Relaxed point defects in Sc5SiS4 (I4/m)

Each is one defect in a periodic cell, named by the atoms that it adds and removes. Nearby atoms may have rearranged, and its site needn't be the most stable one. Unless it was free, the lattice is the bulk crystal's, which may come from another functional.

One S vacancy (S19Sc25Si5), relaxed in r2SCAN:
49
Lattice="-4.1701 -4.1701 -7.8905 0 8.3402 -5.2604 8.3402 0 -5.2604" pbc="T T T"
Sc 1.71 3.347 -15.771
Si 4.178 4.149 -15.765
S 3.339 -1.641 -13.153
Si 0.018 0.013 -13.153
S 1.658 3.347 -13.153
Sc 4.147 4.237 -13.15
Sc 4.162 -4.156 -13.138
Sc 2.482 0.824 -13.148
Sc -0.818 2.498 -13.142
Sc -3.334 1.675 -10.571
S 0.83 -2.52 -10.526
Sc 3.36 -1.695 -10.532
S -2.519 -0.824 -10.513
S 5.821 -0.827 -10.529
Sc -0.009 0.002 -10.511
S 2.524 0.822 -10.532
Sc 5.005 1.668 -10.469
S -0.826 2.523 -10.513
Sc 1.704 3.342 -10.535
Si 4.18 4.145 -10.534
Sc -1.705 4.991 -10.516
Sc 6.644 4.979 -10.522
S 0.83 5.821 -10.514
Sc 3.36 6.633 -10.517
S 5.821 7.51 -10.519
S -1.654 -3.334 -7.89
Sc 0.814 -2.464 -7.89
S 3.335 -1.656 -7.893
Sc -2.48 -0.876 -7.89
Sc 5.861 -0.829 -7.904
Si -0.029 0.016 -7.89
Sc 2.466 0.803 -7.897
S 4.993 1.651 -7.894
Sc -0.802 2.51 -7.892
Sc 7.52 2.483 -7.89
S 1.643 3.339 -7.89
Sc 4.165 4.172 -7.906
S -1.655 5.002 -7.887
S 6.696 5.003 -7.882
Sc 0.812 5.869 -7.878
S 3.341 6.693 -7.89
Sc -0.013 0.004 -5.268
S 2.519 0.822 -5.262
Sc 4.998 1.7 -5.272
S -0.826 2.516 -5.264
S 0.827 5.824 -5.256
Sc 1.704 3.348 -5.241
Si -0.004 0.002 -2.63
Sc 2.465 0.831 -2.631
